Relaxed structures from a DFT study of a regular O atom near the interface of amorphous SiO2 on amorphous InGaZnO4

They can include metastable forms and reference structures, such as a clean host or a free molecule. Learned potentials proposed many of the starting structures, and made any amorphous part.

A reaction's end (Ga20HIn20O150Si35Zn20, charge +1), relaxed in r2SCAN:
246
Lattice="11 0 0 0 11 0 0 0 26.3236" pbc="T T T"
Si 9.345 10.084 0.102
O 4.773 10.294 0.053
O 7.653 9.978 0.195
O 9.816 0.549 0.441
O 6.756 1.897 0.433
Zn 8.885 2.141 0.525
O 1.575 7.483 0.509
O 4.675 3.742 0.586
Zn 0.472 5.799 0.55
Ga 6.296 0.155 0.725
O 2.17 2.501 0.721
O 2.125 10.419 0.81
In 5.428 5.802 0.931
O 9.568 6.034 0.971
O 6.649 7.486 1.146
O 10.031 9.041 1.168
In 8.643 7.584 1.86
Ga 0.938 8.733 1.879
Zn 3.025 3.877 1.95
O 9.1 3.258 2.096
In 1.902 0.999 2.185
O 1.096 4.745 2.165
O 6.044 10.8 2.494
O 4.307 5.415 2.677
Zn 4.613 9.387 2.7
Ga 10.733 3.617 2.812
O 2.736 8.465 2.833
O 10.985 7.486 3.071
O 0.735 10.251 3.134
O 6.032 2.852 3.219
O 0.468 2.026 3.327
Zn 7.877 2.454 3.281
O 3.162 2.544 3.431
O 3.506 10.937 3.351
O 8.168 8.573 3.629
Ga 5.547 4.525 3.795
O 7.011 5.646 3.828
Zn 3.681 7.001 3.751
Zn 7.421 10.308 3.832
Zn 0.837 5.92 3.855
In 5.032 1.211 4.012
O 8.543 0.882 4.18
Ga 2.237 9.842 4.151
O 5.147 8.242 4.288
O 10.398 4.518 4.46
In 10.622 0.644 4.657
In 9.96 8.197 4.749
Zn 6.85 7.426 4.828
O 2.418 6.156 4.934
Ga 2.545 2.21 5.147
In 8.45 4.951 5.21
O 6.211 10.916 5.29
O 1.71 0.576 5.405
O 4.776 4.632 5.467
O 7.283 3.254 5.704
O 2.611 9.025 5.717
O 10.454 9.884 5.747
O 8.574 6.952 5.778
O 4.243 1.887 5.909
Zn 5.056 9.319 5.992
O 0.173 7.034 6.084
O 1.832 3.557 6.236
In 7.848 1.252 6.301
O 10.016 1.874 6.334
Zn 10.853 3.635 6.316
Ga 3.13 4.988 6.28
Ga 1.876 7.535 6.51
Ga 5.628 3.54 6.747
O 6.243 7.981 6.995
O 9.425 4.832 7.207
In 1.972 10.5 7.26
O 2.947 6.381 7.461
Ga 9.995 6.678 7.481
O 6.103 1.862 7.636
Zn 10.006 9.882 7.633
O 4.241 10.153 7.562
O 8.13 10.629 7.592
Ga 4.489 0.974 7.661
O 3.905 3.897 7.83
O 6.469 4.872 7.883
Ga 7.504 8.924 7.935
O 2.726 1.257 8.21
O 9.194 8.169 8.237
O 1.534 8.64 8.182
Zn 10.261 1.665 8.374
Ga 2.308 3.017 8.415
Ga 8.089 4.148 8.405
O 0.282 0.033 8.473
Zn 5.742 6.705 8.457
O 8.412 2.339 8.561
O 0.475 3.277 8.686
O 0.3 6.184 8.788
Ga 6.809 1.496 9.409
In 2.249 6.99 9.405
O 4.333 7.639 9.505
Zn 4.681 4.306 9.617
O 5.02 0.693 9.698
Ga 10.755 4.691 9.677
O 6.839 9.098 9.661
In 4.739 9.613 9.755
O 8.901 4.87 9.911
Zn 0.902 9.646 9.981
O 6.216 3.196 10.127
O 3.045 3.051 10.2
O 6.28 6.141 10.47
O 3.449 5.591 10.582
O 2.815 10.116 10.733
O 7.671 0.745 10.853
In 3.127 1.13 10.925
O 10.306 10.318 10.886
H 5.825 2.896 11.006
In 8.334 9.69 10.971
O 1.37 8.003 11.103
Ga 7.916 5.793 11.241
O 0.539 4.97 11.319
Ga 4.765 6.735 11.353
O 9.87 2.486 11.453
Zn 2.372 4.263 11.533
O 8.967 7.232 11.7
Ga 10.635 0.846 11.888
O 1.314 1.573 12.006
In 7.909 2.535 12.009
O 4.753 8.503 12.059
O 5.821 2.435 12.417
In 0.131 6.894 12.359
O 7.606 4.556 12.58
Zn 10.698 3.805 12.659
In 2.69 8.929 12.733
O 7.594 9.468 12.9
O 3.65 1.075 13.007
O 4.569 5.683 13.074
O 2.199 6.848 13.391
O 9.924 0.024 13.454
O 2.446 4.148 13.46
Si 5.124 1.478 13.57
Zn 8.519 7.852 13.56
Ga 5.756 9.16 13.557
O 5.955 0.097 13.743
O 10.267 5.461 13.658
O 10.42 8.368 13.722
O 1.376 10.16 13.776
In 5.952 4.205 13.921
Si 3.116 5.602 13.906
Zn 7.926 0.109 14.004
In 1.965 1.983 14.015
O 8.261 2.045 14.118
O 10.905 2.642 14.181
Si 10.848 9.86 14.178
O 6.628 7.687 14.388
O 4.078 9.189 14.527
O 5.049 2.521 14.775
Si 9.533 2.531 15.044
Si 9.793 5.445 15.204
O 8.667 6.626 15.396
O 3.448 5.607 15.488
O 9.145 4.013 15.576
O 6.393 5.248 15.565
Si 7.014 6.693 15.628
O 10.393 10 15.745
O 2.134 1.988 15.992
O 0.07 5.712 16.137
Si 4.061 9.652 16.101
O 9.789 1.532 16.281
O 5.398 10.542 16.298
O 7.92 10.781 16.407
O 2.755 10.487 16.523
Si 9.536 10.989 16.688
Si 3.611 5.089 17.026
O 6.67 7.388 17.04
O 4.398 3.702 17.078
O 4.226 8.414 17.108
Si 6.53 0.16 17.241
Si 2.48 0.969 17.164
O 6.315 1.755 17.39
O 2.111 4.945 17.638
Si 0.6 5.518 17.641
Si 5.283 7.47 17.885
O 3.797 1.381 18.037
Si 4.97 2.495 17.957
O 4.491 6.073 17.974
O 1.258 0.891 18.22
O 9.901 10.739 18.227
O 0.585 7 18.297
O 10.602 4.545 18.474
O 6.538 10.495 18.715
Si 10.916 0.699 19.072
O 10.082 2.069 19.287
O 5.769 8.053 19.325
O 5.38 3.063 19.426
O 2.63 8.107 19.602
Si 1.184 7.384 19.733
Si 10.355 3.582 19.75
Si 5.911 9.582 19.892
O 4.385 9.958 20.305
O 3.147 3.996 20.425
O 0.278 0.042 20.491
O 0.2 8.403 20.512
O 1.378 6.03 20.584
O 0.676 3.518 20.668
Si 4.727 3.838 20.669
O 9.129 4.131 20.683
O 5.286 5.352 20.861
Si 3.366 8.833 20.856
Si 1.802 4.566 21.088
O 6.762 9.757 21.247
Si 0.643 9.73 21.345
O 4.08 7.665 21.744
O 2.221 9.604 21.7
O 4.98 3.009 22.035
Si 5.039 6.403 22.066
Si 8.844 3.97 22.267
O 6.505 6.956 22.418
O 7.563 3.033 22.529
O 1.953 4.685 22.688
O 10.873 9.803 22.744
O 8.927 8.034 22.846
Si 6.788 10.36 22.769
O 6.105 0.825 22.858
Si 6.134 2.423 22.994
O 10.192 3.427 22.975
O 8.561 5.405 23.036
O 8.369 10.604 23.086
Si 7.875 6.882 23.223
O 4.4 5.563 23.329
Si 9.465 9.47 23.409
O 6.122 9.368 23.836
Si 2.951 5.048 23.889
O 5.809 2.864 24.528
Si 10.599 3.438 24.545
O 2.38 6.334 24.717
O 0.763 2.349 24.804
O 3.003 3.692 24.797
O 7.594 6.926 24.834
O 9.709 9.417 24.998
O 3.009 0.915 25.126
O 2.857 9.077 25.067
O 10.925 4.923 25.157
O 9.151 3.165 25.276
Si 2.268 2.364 25.422
In 8.725 5.259 25.609
In 6.198 8.452 25.628
Si 2.774 7.565 25.696
Si 3.171 10.465 25.888
Si 5.975 3.208 26.096
O 4.326 7.27 26.18
O 6.903 4.548 26.32

A reaction's end (Ga20HIn20O150Si35Zn20, charge +1), relaxed in r2SCAN:
246
Lattice="11 0 0 0 11 0 0 0 26.3236" pbc="T T T"
Si 9.317 10.078 0.134
O 4.75 10.275 0.066
O 7.628 9.966 0.23
O 6.734 1.885 0.374
O 9.784 0.545 0.468
O 4.66 3.735 0.541
O 1.556 7.471 0.505
Zn 8.85 2.144 0.57
Zn 0.454 5.784 0.586
Ga 6.271 0.16 0.72
O 2.161 2.509 0.721
O 2.094 10.423 0.796
In 5.407 5.782 0.887
O 9.545 6.012 0.986
O 6.637 7.454 1.142
O 10.008 9.03 1.192
In 8.62 7.563 1.874
Ga 0.913 8.717 1.883
Zn 2.995 3.883 1.953
In 1.857 0.999 2.17
O 9.064 3.222 2.162
O 1.06 4.731 2.206
O 6.014 10.818 2.488
O 4.285 5.416 2.646
Zn 4.574 9.403 2.663
O 2.695 8.466 2.824
Ga 10.694 3.607 2.865
O 10.97 7.461 3.073
O 0.706 10.252 3.124
O 6.002 2.864 3.156
O 3.469 10.949 3.322
O 0.474 2.031 3.383
Zn 7.851 2.483 3.42
O 3.137 2.558 3.429
O 8.158 8.575 3.638
Zn 3.659 7.005 3.717
Ga 5.54 4.533 3.75
Zn 7.387 10.31 3.818
O 6.995 5.658 3.868
Zn 0.79 5.899 3.908
In 4.994 1.239 3.974
Ga 2.212 9.855 4.146
O 8.537 0.844 4.207
O 5.124 8.253 4.23
O 10.354 4.503 4.516
In 10.603 0.612 4.669
In 9.958 8.178 4.749
Zn 6.835 7.451 4.813
O 2.418 6.14 4.941
Ga 2.489 2.195 5.125
In 8.4 4.965 5.3
O 6.166 10.948 5.261
O 1.697 0.55 5.412
O 4.751 4.599 5.422
O 7.281 3.195 5.588
O 2.653 9.018 5.686
O 10.553 9.828 5.745
O 8.584 6.972 5.803
O 4.192 1.88 5.885
Zn 5.028 9.379 5.921
O 0.205 6.982 6.068
In 7.833 1.215 6.327
O 1.788 3.546 6.257
Ga 3.124 4.947 6.253
O 10.001 1.816 6.365
Zn 10.766 3.607 6.373
Ga 1.922 7.513 6.471
Ga 5.647 3.542 6.683
O 6.206 8.015 6.889
O 9.354 4.81 7.282
In 1.964 10.456 7.264
O 3.204 6.437 7.395
Ga 10.014 6.624 7.47
O 8.128 10.508 7.496
Ga 4.468 0.988 7.618
O 6.088 1.91 7.585
Zn 9.985 9.804 7.59
O 4.242 10.154 7.555
O 6.444 4.97 7.711
O 3.869 3.87 7.818
Zn 5.239 6.662 7.931
Ga 7.491 8.815 7.944
O 1.56 8.555 8.107
O 2.685 1.241 8.191
Ga 2.233 2.999 8.324
O 9.203 8.092 8.266
Zn 10.212 1.597 8.405
O 0.247 10.949 8.472
O 8.386 2.332 8.563
Ga 7.92 4.157 8.574
O 0.416 3.214 8.689
O 0.432 6.083 8.687
Ga 6.721 1.656 9.431
In 2.282 7.003 9.399
O 4.421 7.625 9.503
O 4.997 0.791 9.588
Zn 4.596 4.032 9.662
Ga 10.788 4.677 9.659
O 6.873 9.137 9.67
In 4.784 9.66 9.736
O 8.953 4.936 9.936
O 6.433 3.471 10.023
Zn 0.826 9.649 9.985
O 2.923 3.049 10.171
O 2.757 10.09 10.503
H 6.316 5.111 10.553
O 3.513 5.553 10.552
O 6.426 6.082 10.723
In 3.059 1.103 10.808
O 7.523 0.826 10.877
In 8.342 9.859 10.953
O 10.328 10.456 10.968
O 1.373 8.026 11.056
O 0.532 5.005 11.32
Ga 4.753 6.789 11.301
Ga 8.204 5.861 11.377
O 9.874 2.479 11.535
Zn 2.352 4.283 11.548
O 9.116 7.352 11.748
In 7.84 2.559 11.996
O 4.817 8.538 12.017
Ga 10.742 0.923 12.064
O 1.473 1.587 12.215
O 4.148 0.343 12.389
In 0.249 6.971 12.446
O 7.74 4.578 12.605
Zn 10.656 3.866 12.676
In 2.817 9.17 12.658
O 5.804 2.508 12.796
O 7.622 9.566 12.878
O 4.575 5.755 13.044
O 2.268 6.994 13.371
Si 4.98 1.212 13.473
O 2.416 4.291 13.479
O 9.983 0.055 13.572
Zn 8.582 7.992 13.581
Ga 5.805 9.22 13.559
O 10.282 5.527 13.675
In 5.983 4.326 13.771
O 10.469 8.4 13.837
O 1.43 10.171 13.807
Si 3.128 5.724 13.897
O 6.051 0.116 14.024
Zn 7.993 0.173 14.079
O 8.293 2.108 14.123
O 10.916 2.716 14.212
In 2.001 2.182 14.267
O 6.686 7.684 14.302
Si 10.924 9.89 14.277
O 4.026 1.924 14.532
O 4.127 9.22 14.523
Si 9.543 2.579 15.076
Si 9.81 5.487 15.227
O 8.668 6.645 15.437
O 6.388 5.237 15.476
O 3.478 5.702 15.474
O 9.161 4.062 15.612
Si 7.015 6.699 15.571
O 10.485 10.049 15.846
O 0.101 5.75 16.14
Si 4.043 9.63 16.112
O 9.757 1.571 16.314
O 1.744 1.964 16.258
O 7.951 10.775 16.441
O 5.427 10.38 16.455
O 2.774 10.526 16.514
Si 9.561 0.025 16.742
O 4.403 3.684 16.891
Si 3.635 5.099 16.981
O 6.595 7.395 16.953
O 4.093 8.319 17.053
Si 6.553 0.148 17.267
Si 2.403 0.935 17.272
O 6.261 1.745 17.266
O 2.143 4.941 17.603
Si 0.637 5.535 17.64
Si 5.231 7.474 17.837
Si 4.944 2.517 17.869
O 3.762 1.435 18.031
O 4.535 6.022 17.971
O 0.641 7.017 18.295
O 9.88 10.762 18.287
O 1.347 0.652 18.472
O 10.638 4.57 18.479
O 6.604 10.61 18.793
Si 10.91 0.657 19.181
O 5.757 8.125 19.233
O 10.15 2.082 19.275
O 5.383 3.16 19.297
O 2.668 8.141 19.603
Si 10.391 3.595 19.748
Si 1.232 7.402 19.734
Si 5.935 9.619 19.886
O 4.413 10.002 20.313
O 3.165 3.975 20.407
O 0.239 8.401 20.526
O 0.11 0.032 20.648
Si 4.755 3.861 20.603
O 1.446 6.04 20.565
O 0.699 3.534 20.676
O 9.159 4.13 20.683
O 5.271 5.386 20.832
Si 3.389 8.879 20.859
Si 1.837 4.571 21.077
O 6.779 9.703 21.253
Si 0.638 9.713 21.405
O 4.1 7.703 21.747
O 2.237 9.659 21.685
O 5.058 2.994 21.933
Si 5.036 6.417 22.057
Si 8.873 3.962 22.268
O 6.51 6.944 22.414
O 7.608 3.006 22.521
O 1.968 4.69 22.676
O 6.143 0.809 22.824
O 10.936 9.687 22.842
Si 6.828 10.343 22.759
Si 6.165 2.409 22.948
O 8.932 8.007 22.861
O 10.213 3.428 22.993
O 8.562 5.387 23.041
O 8.418 10.581 23.053
Si 7.872 6.863 23.23
O 4.4 5.564 23.313
Si 9.479 9.432 23.439
Si 2.954 5.051 23.883
O 6.165 9.375 23.851
O 5.793 2.865 24.469
Si 10.601 3.423 24.568
O 2.377 6.333 24.706
O 0.765 2.331 24.812
O 2.997 3.69 24.784
O 7.583 6.906 24.837
O 9.661 9.397 25.033
O 3.018 0.917 25.132
O 2.837 9.075 25.063
O 10.929 4.908 25.183
O 9.158 3.146 25.302
Si 2.271 2.364 25.422
In 8.724 5.245 25.611
In 6.202 8.445 25.637
Si 2.757 7.563 25.692
Si 3.154 10.461 25.888
Si 5.959 3.198 26.044
O 4.312 7.274 26.174
O 6.89 4.533 26.279

A reaction's end (Ga20HIn20O150Si35Zn20, charge +1), relaxed in HSE06:
246
Lattice="11 0 0 0 11 0 0 0 26.3236" pbc="T T T"
Si 9.345 10.077 0.068
O 7.657 9.972 0.194
O 9.819 0.542 0.367
O 6.754 1.897 0.436
Zn 8.894 2.133 0.469
Zn 0.46 5.815 0.534
O 1.58 7.497 0.512
O 4.682 3.745 0.579
Ga 6.289 0.15 0.706
O 2.168 2.494 0.705
O 2.178 10.442 0.809
In 5.417 5.797 0.92
O 9.555 6.053 0.95
O 6.658 7.462 1.095
O 10.04 9.051 1.141
In 8.639 7.616 1.797
Zn 3.006 3.867 1.942
Ga 0.936 8.728 1.891
O 9.103 3.233 2.055
In 1.901 0.998 2.177
O 1.068 4.739 2.152
O 6.01 10.79 2.471
O 4.295 5.412 2.665
Zn 4.575 9.397 2.722
Ga 10.715 3.604 2.797
O 2.718 8.47 2.849
O 10.979 7.494 3.074
O 0.734 10.262 3.1
Zn 7.853 2.454 3.216
O 6.005 2.826 3.249
O 0.447 2.012 3.306
O 3.129 2.534 3.422
O 3.483 10.939 3.382
O 8.159 8.59 3.556
Ga 5.506 4.501 3.794
O 6.983 5.59 3.786
Zn 0.812 5.908 3.835
Zn 3.647 6.994 3.755
Zn 7.413 10.327 3.8
In 5.012 1.194 4.022
O 8.518 0.906 4.163
Ga 2.199 9.853 4.163
O 5.125 8.233 4.292
O 10.357 4.509 4.439
In 10.59 0.65 4.635
Zn 6.838 7.407 4.679
In 9.914 8.171 4.729
O 2.382 6.151 4.94
Ga 2.514 2.19 5.137
In 8.421 4.962 5.197
O 6.209 10.916 5.276
O 1.665 0.565 5.402
O 4.741 4.615 5.469
O 7.271 3.28 5.739
O 8.496 6.959 5.69
O 2.547 9.022 5.722
O 10.398 9.877 5.672
O 4.203 1.858 5.889
Zn 5.098 9.308 6.01
O 0.127 7.047 6.099
O 1.8 3.547 6.208
In 7.822 1.266 6.284
O 9.985 1.874 6.316
Zn 10.822 3.635 6.291
Ga 3.092 4.973 6.282
Ga 1.841 7.524 6.512
Ga 5.62 3.568 6.761
O 6.228 8.008 7.067
O 9.402 4.867 7.195
In 1.954 10.489 7.26
O 2.893 6.362 7.466
Ga 10.018 6.673 7.531
O 4.221 10.161 7.549
Ga 4.455 0.984 7.636
O 6.062 1.878 7.626
Zn 9.992 9.877 7.56
O 8.131 10.639 7.551
O 3.859 3.878 7.821
O 6.444 4.876 7.909
Ga 7.504 8.952 7.951
O 2.697 1.247 8.181
O 9.183 8.168 8.202
O 1.527 8.635 8.196
O 0.252 0.011 8.446
Zn 10.228 1.652 8.352
Ga 2.27 2.991 8.42
Ga 8.081 4.159 8.388
O 8.376 2.352 8.547
Zn 5.768 6.724 8.498
O 0.445 3.27 8.68
O 0.301 6.173 8.823
Ga 6.756 1.552 9.408
In 2.253 7.001 9.413
O 4.324 7.653 9.531
Zn 4.617 4.275 9.607
O 4.991 0.704 9.69
Ga 10.75 4.673 9.697
O 6.84 9.173 9.671
In 4.718 9.63 9.714
O 8.898 4.854 9.903
Zn 0.879 9.642 9.992
O 6.162 3.227 10.136
O 2.994 3.026 10.203
O 6.312 6.201 10.491
O 3.459 5.592 10.582
O 2.818 10.12 10.739
O 7.646 0.817 10.837
O 10.29 10.353 10.898
In 3.135 1.123 10.965
H 5.832 2.932 11.032
In 8.3 9.812 10.974
O 1.368 7.992 11.119
Ga 7.93 5.776 11.245
O 0.535 4.954 11.332
Ga 4.775 6.739 11.357
O 9.884 2.467 11.507
Zn 2.373 4.275 11.535
O 9.01 7.166 11.733
Ga 10.661 0.839 11.949
O 1.338 1.55 12.062
In 7.931 2.529 12.053
O 4.742 8.486 12.095
O 5.852 2.435 12.429
In 0.128 6.88 12.374
O 7.603 4.54 12.576
Zn 10.713 3.796 12.693
In 2.696 8.899 12.742
O 7.595 9.482 12.883
O 3.678 1.109 13.027
O 4.58 5.673 13.077
O 2.215 6.831 13.396
O 2.469 4.144 13.464
Zn 8.526 7.86 13.534
O 9.943 10.994 13.491
Si 5.157 1.489 13.583
Ga 5.764 9.16 13.565
O 10.296 5.443 13.688
O 10.423 8.345 13.744
O 5.972 0.102 13.76
O 1.388 10.102 13.791
In 5.967 4.219 13.927
Si 3.134 5.595 13.913
In 2.003 2.016 14.044
Zn 7.939 0.092 14.067
O 8.301 2.028 14.141
O 10.935 2.627 14.212
Si 10.864 9.826 14.206
O 6.681 7.719 14.416
O 4.104 9.193 14.546
O 5.094 2.536 14.78
Si 9.565 2.516 15.071
Si 9.817 5.432 15.229
O 8.696 6.608 15.422
O 3.464 5.593 15.493
O 9.178 3.997 15.602
O 6.409 5.271 15.552
Si 7.054 6.701 15.642
O 10.408 9.975 15.772
O 2.163 1.961 16.01
Si 4.092 9.648 16.115
O 0.094 5.706 16.154
O 9.819 1.512 16.301
O 5.422 10.546 16.316
O 7.941 10.785 16.424
O 2.787 10.471 16.551
Si 9.56 10.973 16.709
Si 3.633 5.088 17.032
O 4.411 3.697 17.093
O 6.707 7.378 17.059
O 4.268 8.408 17.113
Si 2.505 0.951 17.186
Si 6.55 0.162 17.26
O 6.33 1.753 17.416
O 2.135 4.958 17.648
Si 0.622 5.52 17.655
Si 5.317 7.462 17.89
Si 4.982 2.493 17.975
O 4.52 6.071 17.969
O 3.815 1.377 18.056
O 1.284 0.865 18.237
O 9.922 10.727 18.247
O 0.596 7 18.308
O 10.628 4.542 18.48
O 6.562 10.49 18.725
Si 10.94 0.688 19.084
O 10.117 2.062 19.283
O 5.793 8.049 19.33
O 5.383 3.062 19.441
O 2.638 8.117 19.603
Si 10.368 3.576 19.747
Si 1.201 7.385 19.739
Si 5.93 9.576 19.895
O 4.405 9.951 20.305
O 0.291 0.036 20.507
O 3.144 3.969 20.453
O 0.22 8.399 20.524
O 1.409 6.03 20.579
O 0.673 3.53 20.681
Si 4.725 3.827 20.684
O 9.123 4.106 20.659
O 5.27 5.344 20.868
Si 3.379 8.836 20.855
Si 1.806 4.567 21.098
O 6.78 9.757 21.243
Si 0.662 9.725 21.354
O 4.083 7.665 21.74
O 2.241 9.61 21.701
O 4.992 3 22.045
Si 5.033 6.401 22.064
Si 8.844 3.967 22.243
O 6.498 6.949 22.41
O 7.57 3.032 22.526
O 1.946 4.705 22.695
O 8.925 8.031 22.808
O 10.893 9.783 22.752
Si 6.814 10.36 22.759
O 6.129 0.82 22.855
Si 6.149 2.415 22.995
O 10.192 3.435 22.954
O 8.565 5.409 22.982
O 8.396 10.603 23.062
Si 7.881 6.876 23.19
O 4.389 5.573 23.329
Si 9.471 9.454 23.387
O 6.161 9.366 23.827
Si 2.945 5.06 23.893
O 5.824 2.848 24.528
Si 10.595 3.464 24.521
O 2.382 6.341 24.729
O 0.755 2.378 24.795
O 2.998 3.702 24.794
O 7.61 6.914 24.8
O 9.684 9.378 24.977
O 2.992 0.924 25.095
O 10.907 4.946 25.136
O 2.854 9.085 25.062
O 9.148 3.194 25.247
Si 2.26 2.371 25.407
In 8.716 5.266 25.603
In 6.206 8.44 25.601
Si 2.776 7.579 25.698
Si 3.183 10.482 25.863
Si 5.98 3.208 26.092
O 4.326 7.279 26.179
O 6.897 4.552 26.309
O 4.789 10.315 26.31
